Relaxed structures from a DFT study of these cases:
- the reaction GaCl3* + pyridine(g) → GaCl3(py)* (py = pyridine) at a top Ga atom (originally bonded to 3 O) on bare β-Ga2O3(010)
- the reaction GaCl3(py)* + 3 H* (on O) → Ga vacancy holding 3 H + GaCl3(py)(g) (py = pyridine) at a top Ga atom (originally bonded to 3 O) on bare β-Ga2O3(010)
- the reaction Ga* + 3 HCl(g) + pyridine(g) → Ga vacancy holding 3 H + GaCl3(py)(g) (py = pyridine) at a top Ga atom (originally bonded to 3 O) on bare β-Ga2O3(010)
- the etch reaction 1/2 Ga2O3(s) + 3 HCl(g) + pyridine(g) → GaCl3(py)(g) + 1.5 H2O(g) (py = pyridine) of bulk Ga2O3 (C2/m)
- a top Ga atom (originally bonded to 3 O) carrying 3 Cl (the surface has 3 H on its O atoms) on bare β-Ga2O3(010)
- a top Ga atom (originally bonded to 3 O) carrying 3 Cl and 1 py (the surface has 3 H on its O atoms; py = pyridine) on bare β-Ga2O3(010)

They can include metastable forms and reference structures, such as a clean host or a free molecule. Learned potentials proposed many of the starting structures, and made any amorphous part.

A slab (C5Cl3Ga48H8NO72), relaxed in r2SCAN+rVV10 with the first 40 atoms held:
137
Lattice="11.595 0 0 -2.9132 11.8541 0 0 0 27.5" pbc="T T F"
O 1.456 0.069 6.014
O 7.253 0.069 6.014
O 1.499 3.641 6.036
O 7.296 3.641 6.036
O 4.134 3.983 6
O 9.931 3.983 6
O -1.263 7.878 6
O 4.535 7.878 6
O 1.372 8.219 6.035
O 7.17 8.219 6.035
O 1.416 11.791 6.014
O 7.213 11.791 6.014
Ga 1.415 1.8 6.404
Ga 7.213 1.8 6.404
Ga -0.049 4.481 6.366
Ga 5.748 4.481 6.366
Ga 2.92 7.38 6.366
Ga 8.718 7.38 6.366
Ga 1.456 10.06 6.404
Ga 7.253 10.06 6.404
Ga 4.34 0.983 7.488
Ga 10.137 0.983 7.488
Ga 3.006 4.064 7.471
Ga 8.803 4.064 7.471
Ga -0.135 7.796 7.471
Ga 5.663 7.796 7.471
Ga -1.469 10.877 7.488
Ga 4.329 10.877 7.488
O 0.099 5.854 7.574
O 5.896 5.854 7.574
O 2.772 6.006 7.574
O 8.57 6.006 7.574
O 0.068 2.008 7.723
O 5.866 2.008 7.723
O 2.818 2.07 7.684
O 8.616 2.07 7.684
O 0.053 9.79 7.684
O 5.85 9.79 7.684
O 2.803 9.852 7.722
O 8.6 9.852 7.722
O 4.195 4.077 9.04
O 9.991 4.097 9.036
O -1.346 7.786 9.033
O 4.481 7.788 9.049
O 4.288 0.02 9.123
O 10.104 0.02 9.125
O 1.569 3.872 9.101
O 7.356 3.876 9.133
O 1.291 7.99 9.112
O 7.115 7.995 9.147
O -1.416 11.834 9.107
O 4.349 11.825 9.119
Ga 1.337 1.887 9.24
Ga 0.024 4.907 9.181
Ga 5.81 4.92 9.179
Ga 8.636 6.926 9.194
Ga 2.858 6.96 9.175
Ga 1.536 9.974 9.188
Ga 7.144 1.878 9.279
Ga 7.324 9.977 9.284
Ga 2.994 4.028 10.511
Ga 8.821 4.001 10.518
Ga -0.173 7.796 10.489
Ga 5.662 7.874 10.545
O 2.783 2.072 10.646
O 8.617 2.079 10.609
O 0.065 9.779 10.637
O 5.864 9.785 10.626
Ga 4.321 1.032 10.665
Ga 10.126 1.013 10.676
O 0.147 1.87 10.726
O 0.064 5.928 10.685
O 2.848 5.94 10.668
O 8.614 5.923 10.715
O 5.877 5.965 10.676
O 2.718 9.952 10.716
Ga 4.335 10.812 10.659
Ga -1.477 10.887 10.667
O 5.945 1.855 10.775
O 8.524 10.012 10.798
O 4.263 3.998 11.997
O 10.044 4.021 12.045
O 7.261 3.815 12.149
O 1.518 3.923 12.055
O -1.34 7.862 12.052
O 4.47 7.875 12.087
O 1.462 7.98 12.104
Ga 1.39 9.947 12.069
O 1.61 0.02 12.223
Ga 5.794 4.934 12.202
O 1.4 11.829 12.245
O 4.469 11.836 12.232
O 10.002 0.039 12.32
Ga 1.261 1.945 12.322
Ga 0.003 4.975 12.307
Ga 2.94 6.859 12.279
Ga 8.704 6.898 12.306
O 7.23 8.043 12.269
Ga 6.912 1.868 12.482
Ga 7.646 9.986 12.536
H 5.423 11.725 12.464
Ga 8.735 4.035 13.35
Ga 2.953 4.11 13.337
Ga 0.02 7.753 13.342
Ga 5.665 7.904 13.489
Ga 4.14 1.106 13.738
Ga 10.133 1.271 13.747
O 0.084 2.106 13.721
O 8.564 2.245 13.735
O 2.768 2.341 13.679
O 6.007 6.016 13.721
O 0.308 9.575 13.652
Ga -1.105 10.803 13.74
O 2.974 5.832 13.764
O 8.522 5.79 13.79
O -0.015 6.03 13.791
O 6.146 9.701 13.832
O 5.706 1.916 13.854
H 7.004 5.917 13.934
O 8.938 9.948 13.866
O 2.856 0.086 14.869
H 2.308 0.844 15.133
Cl 4.301 8.069 15.361
H 8.22 9.016 15.475
Ga 5.596 10.213 15.487
Cl 10.088 0.191 15.745
Cl 3.919 11.315 16.242
C 7.853 8.697 16.455
H 9.468 7.377 16.9
N 6.683 9.224 16.856
C 8.547 7.814 17.263
C 6.18 8.928 18.061
H 5.224 9.379 18.304
C 8.035 7.498 18.513
C 6.84 8.076 18.924
H 8.557 6.805 19.161
H 6.41 7.858 19.893

A slab (C5Cl3Ga48H8NO72), relaxed in r2SCAN+rVV10 with the first 40 atoms held:
137
Lattice="11.595 0 0 -2.9132 11.8541 0 0 0 27.5" pbc="T T F"
O 1.456 0.069 6.014
O 7.253 0.069 6.014
O 1.499 3.641 6.036
O 7.296 3.641 6.036
O 4.134 3.983 6
O 9.931 3.983 6
O -1.263 7.878 6
O 4.535 7.878 6
O 1.372 8.219 6.035
O 7.17 8.219 6.035
O 1.416 11.791 6.014
O 7.213 11.791 6.014
Ga 1.415 1.8 6.404
Ga 7.213 1.8 6.404
Ga -0.049 4.481 6.366
Ga 5.748 4.481 6.366
Ga 2.92 7.38 6.366
Ga 8.718 7.38 6.366
Ga 1.456 10.06 6.404
Ga 7.253 10.06 6.404
Ga 4.34 0.983 7.488
Ga 10.137 0.983 7.488
Ga 3.006 4.064 7.471
Ga 8.803 4.064 7.471
Ga -0.135 7.796 7.471
Ga 5.663 7.796 7.471
Ga -1.469 10.877 7.488
Ga 4.329 10.877 7.488
O 0.099 5.854 7.574
O 5.896 5.854 7.574
O 2.772 6.006 7.574
O 8.57 6.006 7.574
O 0.068 2.008 7.723
O 5.866 2.008 7.723
O 2.818 2.07 7.684
O 8.616 2.07 7.684
O 0.053 9.79 7.684
O 5.85 9.79 7.684
O 2.803 9.852 7.722
O 8.6 9.852 7.722
O 4.198 4.076 9.04
O 9.995 4.083 9.039
O -1.34 7.783 9.033
O 4.482 7.777 9.049
O 4.287 0.02 9.118
O 10.099 0.026 9.121
O 1.571 3.874 9.101
O 7.367 3.875 9.126
O 1.3 7.989 9.118
O 7.107 7.99 9.133
O -1.42 11.84 9.107
O 4.35 11.817 9.142
Ga 1.327 1.889 9.241
Ga 7.126 1.863 9.249
Ga 0.025 4.907 9.181
Ga 5.815 4.916 9.177
Ga 8.635 6.937 9.189
Ga 2.862 6.951 9.179
Ga 1.571 9.974 9.2
Ga 7.311 9.978 9.28
Ga 3.001 4.014 10.509
Ga 8.819 4.017 10.508
Ga -0.166 7.803 10.489
Ga 5.665 7.883 10.544
Ga 4.323 1.049 10.641
O 2.772 2.075 10.647
O 0.069 9.787 10.638
O 5.877 9.79 10.64
Ga 10.107 0.994 10.681
O 0.117 1.896 10.71
O 5.904 1.948 10.726
O 8.579 2.078 10.661
O 0.055 5.926 10.686
O 2.838 5.92 10.672
O 8.608 5.927 10.709
O 5.867 5.956 10.677
O 2.736 9.962 10.728
Ga -1.483 10.881 10.658
O 8.535 9.98 10.772
Ga 4.371 10.887 10.789
O 4.252 3.974 12.031
O -1.347 7.862 12.046
O 1.485 3.907 12.077
O 10.023 4.023 12.05
O 4.451 7.861 12.069
O 1.446 7.977 12.095
Ga 1.406 9.956 12.055
O 1.604 0.027 12.216
O 4.287 0.004 12.229
O 7.236 3.804 12.17
Ga 5.776 4.934 12.2
O 7.196 8.026 12.23
O 7.294 0.004 12.302
O 10.109 0.039 12.285
Ga 7.101 1.805 12.276
Ga 1.187 1.94 12.321
Ga -0.019 4.984 12.307
Ga 2.921 6.86 12.272
Ga 8.688 6.916 12.296
Ga 7.58 10 12.483
Ga 2.913 4.123 13.337
Ga 0.009 7.761 13.335
Ga 8.716 4.048 13.354
Ga 5.642 7.892 13.465
O 0.297 9.589 13.633
Ga 4.027 1.054 13.71
Ga 10.078 1.23 13.708
O 0.043 2.072 13.744
O 2.765 2.356 13.718
O 5.983 6.017 13.735
Ga -1.164 10.765 13.706
O 8.534 2.259 13.755
O 2.951 5.841 13.766
O 8.493 5.804 13.782
O -0.031 6.038 13.793
O 6.136 9.661 13.819
O 8.885 9.913 13.833
O 5.71 1.824 13.899
H 6.99 5.929 13.928
H 6.255 1.379 14.568
O 2.793 0.06 14.866
H 2.238 0.811 15.137
Cl 4.139 8.161 15.273
Ga 5.451 10.251 15.381
H 8.085 9.135 15.524
Cl 9.955 0.189 15.728
Cl 3.748 11.415 16.081
C 7.688 8.819 16.493
N 6.476 9.291 16.831
H 9.345 7.588 17.033
C 8.385 7.979 17.345
C 5.929 8.978 18.012
H 4.941 9.381 18.203
C 7.829 7.649 18.572
C 6.586 8.167 18.916
H 8.355 6.99 19.253
H 6.12 7.934 19.864

A slab (C5Cl3Ga48H8NO72), relaxed in r2SCAN+rVV10 with the first 40 atoms held:
137
Lattice="11.595 0 0 -2.9132 11.8541 0 0 0 27.5" pbc="T T F"
O 1.456 0.069 6.014
O 7.253 0.069 6.014
O 1.499 3.641 6.036
O 7.296 3.641 6.036
O 4.134 3.983 6
O 9.931 3.983 6
O -1.263 7.878 6
O 4.535 7.878 6
O 1.372 8.219 6.035
O 7.17 8.219 6.035
O 1.416 11.791 6.014
O 7.213 11.791 6.014
Ga 1.415 1.8 6.404
Ga 7.213 1.8 6.404
Ga -0.049 4.481 6.366
Ga 5.748 4.481 6.366
Ga 2.92 7.38 6.366
Ga 8.718 7.38 6.366
Ga 1.456 10.06 6.404
Ga 7.253 10.06 6.404
Ga 4.34 0.983 7.488
Ga 10.137 0.983 7.488
Ga 3.006 4.064 7.471
Ga 8.803 4.064 7.471
Ga -0.135 7.796 7.471
Ga 5.663 7.796 7.471
Ga -1.469 10.877 7.488
Ga 4.329 10.877 7.488
O 0.099 5.854 7.574
O 5.896 5.854 7.574
O 2.772 6.006 7.574
O 8.57 6.006 7.574
O 0.068 2.008 7.723
O 5.866 2.008 7.723
O 2.818 2.07 7.684
O 8.616 2.07 7.684
O 0.053 9.79 7.684
O 5.85 9.79 7.684
O 2.803 9.852 7.722
O 8.6 9.852 7.722
O 4.203 4.079 9.034
O 9.994 4.081 9.041
O -1.344 7.784 9.032
O 4.476 7.777 9.044
O 4.285 0.02 9.118
O 10.103 0.028 9.121
O 1.575 3.875 9.1
O 7.368 3.876 9.127
O 1.297 7.986 9.121
O 7.104 7.991 9.132
O -1.421 11.836 9.108
O 4.352 11.818 9.142
Ga 1.332 1.887 9.238
Ga 7.128 1.865 9.248
Ga 0.024 4.903 9.179
Ga 5.821 4.92 9.178
Ga 2.857 6.948 9.181
Ga 8.632 6.935 9.194
Ga 1.57 9.973 9.2
Ga 7.312 9.979 9.279
Ga 3.009 4.009 10.499
Ga 8.821 4.022 10.518
Ga -0.177 7.797 10.49
Ga 5.657 7.891 10.534
Ga 4.329 1.048 10.642
O 2.774 2.071 10.644
O 0.07 9.779 10.641
O 5.884 9.796 10.638
Ga 10.108 1.002 10.677
O 0.121 1.898 10.706
O 5.91 1.946 10.728
O 8.577 2.079 10.661
O 0.059 5.922 10.683
O 2.847 5.919 10.681
O 8.608 5.93 10.713
O 5.863 5.964 10.68
O 2.736 9.968 10.723
Ga -1.479 10.875 10.658
O 8.536 9.974 10.775
Ga 4.372 10.889 10.791
O 4.264 3.952 12.012
O 4.435 7.919 12.05
O 1.489 3.91 12.074
O 10.024 4.003 12.053
O -1.343 7.844 12.053
O 1.46 7.977 12.101
Ga 1.412 9.952 12.055
O 1.607 0.021 12.216
O 7.246 3.818 12.164
Ga 5.794 4.929 12.194
O 7.187 8.008 12.245
O 1.379 11.853 12.229
O 7.299 0.007 12.304
O 10.119 0.054 12.283
Ga 7.116 1.81 12.276
Ga 1.186 1.928 12.316
Ga -0.034 4.976 12.304
Ga 2.935 6.878 12.264
Ga 8.682 6.891 12.33
Ga 7.591 10.015 12.482
Ga 2.913 4.09 13.303
Ga 0.013 7.754 13.334
Ga 8.705 4.083 13.378
Ga 5.662 7.933 13.434
O 0.302 9.584 13.631
Ga 4.037 1.043 13.713
Ga 10.077 1.257 13.699
O 0.051 2.082 13.741
O 2.765 2.337 13.715
O 8.53 2.276 13.749
O 5.661 6.018 13.741
Ga -1.157 10.759 13.708
O 3.082 5.813 13.764
O 8.58 5.819 13.8
O 0.094 6.03 13.783
O 6.143 9.693 13.809
O 8.891 9.91 13.829
O 5.709 1.837 13.893
H 4.688 5.906 13.992
H 6.259 1.412 14.572
O 2.806 0.049 14.869
H 2.251 0.798 15.146
Cl 4.077 8.254 15.231
Ga 5.461 10.299 15.367
H 8.035 9.048 15.472
Cl 9.984 0.2 15.719
Cl 3.779 11.483 16.092
C 7.633 8.745 16.441
N 6.456 9.285 16.8
H 9.22 7.412 16.942
C 8.294 7.861 17.276
C 5.911 8.998 17.989
H 4.952 9.458 18.198
C 7.74 7.557 18.51
C 6.536 8.147 18.879
H 8.237 6.865 19.179
H 6.075 7.937 19.835

A slab (C5Cl3Ga48H8NO72), relaxed in r2SCAN+rVV10 with the first 40 atoms held:
137
Lattice="11.595 0 0 -2.9132 11.8541 0 0 0 27.5" pbc="T T F"
O 1.456 0.069 6.014
O 7.253 0.069 6.014
O 1.499 3.641 6.036
O 7.296 3.641 6.036
O 4.134 3.983 6
O 9.931 3.983 6
O -1.263 7.878 6
O 4.535 7.878 6
O 1.372 8.219 6.035
O 7.17 8.219 6.035
O 1.416 11.791 6.014
O 7.213 11.791 6.014
Ga 1.415 1.8 6.404
Ga 7.213 1.8 6.404
Ga -0.049 4.481 6.366
Ga 5.748 4.481 6.366
Ga 2.92 7.38 6.366
Ga 8.718 7.38 6.366
Ga 1.456 10.06 6.404
Ga 7.253 10.06 6.404
Ga 4.34 0.983 7.488
Ga 10.137 0.983 7.488
Ga 3.006 4.064 7.471
Ga 8.803 4.064 7.471
Ga -0.135 7.796 7.471
Ga 5.663 7.796 7.471
Ga -1.469 10.877 7.488
Ga 4.329 10.877 7.488
O 0.099 5.854 7.574
O 5.896 5.854 7.574
O 2.772 6.006 7.574
O 8.57 6.006 7.574
O 0.068 2.008 7.723
O 5.866 2.008 7.723
O 2.818 2.07 7.684
O 8.616 2.07 7.684
O 0.053 9.79 7.684
O 5.85 9.79 7.684
O 2.803 9.852 7.722
O 8.6 9.852 7.722
O 4.207 4.079 9.031
O 9.997 4.07 9.038
O -1.34 7.775 9.033
O 4.483 7.785 9.043
O 4.28 0.031 9.127
O 10.11 0.03 9.125
O 1.575 3.868 9.101
O 7.365 3.87 9.126
O 1.301 7.994 9.11
O 7.116 7.991 9.128
O -1.421 11.835 9.12
O 4.344 11.818 9.146
Ga 1.319 1.879 9.224
Ga 0.021 4.895 9.166
Ga 5.827 4.926 9.19
Ga 8.636 6.925 9.199
Ga 2.864 6.966 9.162
Ga 1.573 9.986 9.206
Ga 7.122 1.862 9.258
Ga 7.319 9.981 9.286
Ga 3.016 4.032 10.48
Ga 8.817 3.992 10.513
Ga -0.156 7.805 10.479
Ga 5.678 7.897 10.531
O 8.581 2.071 10.65
O 0.067 9.784 10.636
O 5.877 9.8 10.622
Ga 4.324 1.027 10.677
Ga 10.1 0.989 10.688
O 0.12 1.89 10.717
O 5.888 1.956 10.732
O 2.769 2.081 10.663
O 0.06 5.918 10.664
O 2.839 5.935 10.662
O 8.617 5.898 10.71
O 5.87 5.974 10.678
O 2.731 9.981 10.739
Ga -1.479 10.877 10.687
O 8.538 9.978 10.781
Ga 4.374 10.894 10.801
O 4.257 4.06 12.01
O -1.333 7.788 12.035
O 1.475 3.908 12.064
O 10.037 3.951 12.061
O 4.463 7.935 12.061
O 1.445 7.974 12.055
Ga 1.391 9.983 12.071
O 1.583 0.015 12.246
Ga 1.323 1.906 12.208
O 7.228 3.809 12.18
Ga 2.962 6.944 12.196
O 7.231 8.021 12.198
O 4.28 0.016 12.254
O 7.33 0.031 12.309
O 10.139 0.028 12.303
Ga 7.002 1.818 12.32
Ga -0.052 4.964 12.25
Ga 5.82 5.017 12.271
Ga 8.677 6.865 12.32
Ga 7.651 9.968 12.523
Ga 2.951 4.06 13.27
Ga -0.006 7.786 13.307
Ga 8.688 4.07 13.371
Ga 5.729 7.792 13.439
O 0.312 9.559 13.62
Ga 9.932 1.136 13.74
O -0.004 2.067 13.689
O 2.704 2.327 13.658
O 2.696 5.83 13.733
O 8.503 2.274 13.783
O 8.758 5.805 13.797
O 0.233 6.035 13.755
O 5.741 6.019 13.76
O 8.958 9.892 13.839
Ga 3.933 0.937 13.867
O 5.61 1.839 13.878
H 1.651 5.926 13.899
O 6.158 9.568 13.866
Ga -1.11 10.828 13.862
H 0.518 1.928 14.493
H 6.17 1.536 14.61
O 2.831 0.003 14.944
Cl 3.842 8.287 15.211
Ga 5.248 10.099 15.332
H 7.993 9.195 15.573
Cl 10.1 0.199 15.718
Cl 3.866 11.592 16.065
C 7.598 8.935 16.557
N 6.335 9.309 16.824
H 9.363 7.97 17.261
C 8.354 8.272 17.508
C 5.787 9.055 18.02
H 4.761 9.376 18.154
C 7.801 8.009 18.752
C 6.497 8.412 19.014
H 8.377 7.493 19.51
H 6.03 8.225 19.971

A slab (C5Cl3Ga48H8NO72), relaxed in r2SCAN+rVV10 with the first 40 atoms held:
137
Lattice="11.595 0 0 -2.9132 11.8541 0 0 0 27.5" pbc="T T F"
O 1.456 0.069 6.014
O 7.253 0.069 6.014
O 1.499 3.641 6.036
O 7.296 3.641 6.036
O 4.134 3.983 6
O 9.931 3.983 6
O -1.263 7.878 6
O 4.535 7.878 6
O 1.372 8.219 6.035
O 7.17 8.219 6.035
O 1.416 11.791 6.014
O 7.213 11.791 6.014
Ga 1.415 1.8 6.404
Ga 7.213 1.8 6.404
Ga -0.049 4.481 6.366
Ga 5.748 4.481 6.366
Ga 2.92 7.38 6.366
Ga 8.718 7.38 6.366
Ga 1.456 10.06 6.404
Ga 7.253 10.06 6.404
Ga 4.34 0.983 7.488
Ga 10.137 0.983 7.488
Ga 3.006 4.064 7.471
Ga 8.803 4.064 7.471
Ga -0.135 7.796 7.471
Ga 5.663 7.796 7.471
Ga -1.469 10.877 7.488
Ga 4.329 10.877 7.488
O 0.099 5.854 7.574
O 5.896 5.854 7.574
O 2.772 6.006 7.574
O 8.57 6.006 7.574
O 0.068 2.008 7.723
O 5.866 2.008 7.723
O 2.818 2.07 7.684
O 8.616 2.07 7.684
O 0.053 9.79 7.684
O 5.85 9.79 7.684
O 2.803 9.852 7.722
O 8.6 9.852 7.722
O 4.188 4.067 9.044
O 9.995 4.094 9.017
O -1.344 7.78 9.033
O 4.287 0.01 9.117
O 10.102 0.015 9.115
O 1.581 3.884 9.086
O 7.337 3.866 9.122
O 4.502 7.818 9.09
O 1.295 7.987 9.13
O -1.411 11.826 9.116
O 4.351 11.804 9.131
Ga 1.354 1.887 9.215
Ga 0.025 4.911 9.188
Ga 5.8 4.917 9.169
Ga 8.627 6.938 9.185
Ga 2.88 6.974 9.183
O 7.107 8.008 9.152
Ga 1.538 9.963 9.198
Ga 7.136 1.863 9.286
Ga 7.326 9.975 9.258
Ga 8.804 3.998 10.48
Ga 2.984 4.053 10.516
Ga -0.187 7.765 10.498
Ga 10.134 1.053 10.637
O 8.612 2.08 10.568
Ga 5.693 7.863 10.617
O 0.049 9.764 10.645
Ga 4.31 1.01 10.663
O 0.159 1.893 10.675
O 2.769 2.044 10.653
O 0.067 5.903 10.709
O 8.577 5.911 10.678
O 2.903 5.982 10.693
O 5.849 5.951 10.664
O 5.903 9.808 10.699
O 2.708 9.958 10.742
Ga 4.332 10.808 10.685
Ga -1.476 10.899 10.691
O 5.937 1.811 10.791
O 8.529 10.008 10.77
O 4.255 3.936 11.993
O 1.591 3.966 11.985
O 9.969 4.052 11.991
O 7.229 3.749 12.148
O -1.354 7.839 12.057
Ga 1.342 9.924 12.086
Ga 5.779 4.88 12.155
O 4.528 7.906 12.237
O 1.485 7.987 12.175
O 7.233 7.987 12.196
O 1.332 11.807 12.244
O 1.521 0.002 12.289
O 10.033 0.127 12.292
Ga 1.301 1.975 12.256
Ga -0.008 4.858 12.332
Ga 8.706 6.84 12.289
Ga 2.988 6.883 12.321
O 4.484 11.837 12.253
Ga 7.494 10.012 12.371
Ga 6.877 1.843 12.517
H 5.442 11.761 12.481
Ga 8.705 4.02 13.34
Ga 2.957 4.124 13.342
O 0.003 2.496 13.45
Ga 0 7.687 13.355
Ga 5.848 7.886 13.572
O 0.193 9.538 13.649
Ga 4.064 1.083 13.732
Ga 10.211 1.415 13.669
O 2.73 2.344 13.684
O 5.946 5.921 13.654
O 8.554 2.235 13.765
O 3.005 5.839 13.798
O 8.499 5.762 13.77
O -0.006 5.962 13.778
O 6.226 9.757 13.803
Ga -1.201 10.759 13.813
O 5.692 1.765 13.92
H 6.904 5.812 13.949
O 8.744 10.002 13.876
O 2.826 0.04 14.885
H 4.878 11.48 14.881
H 2.297 0.747 15.284
Ga 7.369 9.915 15.34
Cl 10.785 0.546 15.637
Cl 6.321 7.666 15.809
C 4.798 11.305 15.946
H 5.937 0.594 16.178
N 5.76 10.562 16.508
C 3.747 11.821 16.682
Cl 8.915 9.518 16.881
C 5.707 10.293 17.817
C 3.683 11.542 18.04
H 6.518 9.693 18.211
H 5.785 0.076 18.644
C 4.677 10.762 18.614
H 4.666 10.519 19.668

A slab (C5Cl3Ga48H8NO72), relaxed in r2SCAN+rVV10 with the first 40 atoms held:
137
Lattice="11.595 0 0 -2.9132 11.8541 0 0 0 27.5" pbc="T T F"
O 1.456 0.069 6.014
O 7.253 0.069 6.014
O 1.499 3.641 6.036
O 7.296 3.641 6.036
O 4.134 3.983 6
O 9.931 3.983 6
O -1.263 7.878 6
O 4.535 7.878 6
O 1.372 8.219 6.035
O 7.17 8.219 6.035
O 1.416 11.791 6.014
O 7.213 11.791 6.014
Ga 1.415 1.8 6.404
Ga 7.213 1.8 6.404
Ga -0.049 4.481 6.366
Ga 5.748 4.481 6.366
Ga 2.92 7.38 6.366
Ga 8.718 7.38 6.366
Ga 1.456 10.06 6.404
Ga 7.253 10.06 6.404
Ga 4.34 0.983 7.488
Ga 10.137 0.983 7.488
Ga 3.006 4.064 7.471
Ga 8.803 4.064 7.471
Ga -0.135 7.796 7.471
Ga 5.663 7.796 7.471
Ga -1.469 10.877 7.488
Ga 4.329 10.877 7.488
O 0.099 5.854 7.574
O 5.896 5.854 7.574
O 2.772 6.006 7.574
O 8.57 6.006 7.574
O 0.068 2.008 7.723
O 5.866 2.008 7.723
O 2.818 2.07 7.684
O 8.616 2.07 7.684
O 0.053 9.79 7.684
O 5.85 9.79 7.684
O 2.803 9.852 7.722
O 8.6 9.852 7.722
O 4.173 4.107 9.048
O 9.983 4.087 9.031
O -1.334 7.787 9.038
O 4.305 0.004 9.104
O 10.095 0.01 9.115
O 1.547 3.877 9.115
O 7.347 3.878 9.1
O 4.48 7.797 9.088
O 1.291 7.992 9.127
O -1.406 11.837 9.12
O 4.361 11.794 9.129
Ga 0.004 4.917 9.18
Ga 5.803 4.923 9.181
Ga 8.642 6.948 9.18
Ga 2.85 6.951 9.196
O 7.098 7.996 9.151
Ga 1.544 9.96 9.206
Ga 7.327 9.971 9.216
Ga 1.338 1.886 9.26
Ga 7.149 1.865 9.254
Ga 2.959 4.028 10.522
Ga 8.787 4 10.498
Ga -0.185 7.814 10.532
Ga 4.324 1.045 10.623
O 2.783 2.064 10.608
O 8.607 2.058 10.584
Ga 5.652 7.844 10.592
O 0.057 9.791 10.641
Ga 10.113 1.014 10.665
O 5.947 1.868 10.725
O 5.845 5.941 10.708
O 8.584 5.925 10.678
O 0.066 5.951 10.668
O 2.842 5.97 10.721
O 5.908 9.781 10.707
O 8.611 9.982 10.658
Ga 4.308 10.782 10.669
Ga -1.425 10.955 10.727
O 0.158 1.803 10.768
O 2.704 9.91 10.75
O 7.311 3.804 12.034
O 4.206 3.951 11.989
O 10.063 4.019 11.982
O 1.477 3.898 12.073
O -1.401 7.847 12.055
Ga 1.307 9.963 12.119
O 4.307 0.003 12.188
Ga 5.773 4.801 12.178
O 4.505 7.877 12.244
O 1.398 8.014 12.22
O 7.203 8.044 12.225
Ga 7.605 9.97 12.193
O 4.422 11.805 12.233
Ga -0.002 5.004 12.28
Ga 8.688 6.837 12.286
Ga 2.891 6.911 12.338
O 7.015 11.807 12.252
Ga 1.179 1.926 12.437
Ga 6.954 1.865 12.407
H 5.381 11.714 12.448
O -1.364 11.846 12.366
Ga 8.777 3.963 13.295
Ga 2.911 4.12 13.35
Ga 5.81 7.654 13.53
Ga -0.18 7.777 13.497
Ga 4.184 1.203 13.648
O 8.546 2.193 13.638
O 0.112 9.615 13.619
O 5.714 2.083 13.722
O 2.71 2.342 13.69
O 8.476 5.701 13.727
O 5.997 5.803 13.738
O 8.648 10.043 13.739
Ga 10.03 1.08 13.822
O -0.059 1.987 13.781
O 3.031 5.841 13.794
O 0.018 6.012 13.762
H 7.014 5.718 13.932
Ga -1.17 10.913 14.011
O 3.374 0.015 14.825
O 6.333 8.598 14.914
Ga 7.952 9.327 15.321
Cl -1.838 7.842 15.498
Cl 6.383 11.666 15.461
H 3.036 0.493 15.591
Cl -1.961 11.243 16.143
H 5.536 9.312 16.882
N 7.539 9.246 17.323
C 6.25 9.255 17.692
H -2.08 9.139 17.888
C 8.498 9.145 18.253
C 5.878 9.177 19.022
H 4.828 9.194 19.28
C 8.195 9.055 19.599
C 6.864 9.077 19.992
H 8.997 8.971 20.319
H 6.6 9.013 21.04

A molecule (C5Cl3GaH5N), relaxed in r2SCAN+rVV10:
15
C5Cl3GaH5N
Ga -0.565 -1.045 -2.252
Cl -1.255 0.597 -3.456
Cl 1.339 -1.874 -2.806
Cl -2.042 -2.513 -1.712
N -0.152 -0.18 -0.463
C 0.076 -0.98 0.588
C 0.414 -0.47 1.826
C 0.518 0.907 1.978
C 0.281 1.728 0.885
C -0.053 1.149 -0.326
H -0.028 -2.043 0.407
H 0.591 -1.144 2.653
H 0.78 1.334 2.938
H 0.351 2.804 0.961
H -0.255 1.73 -1.217
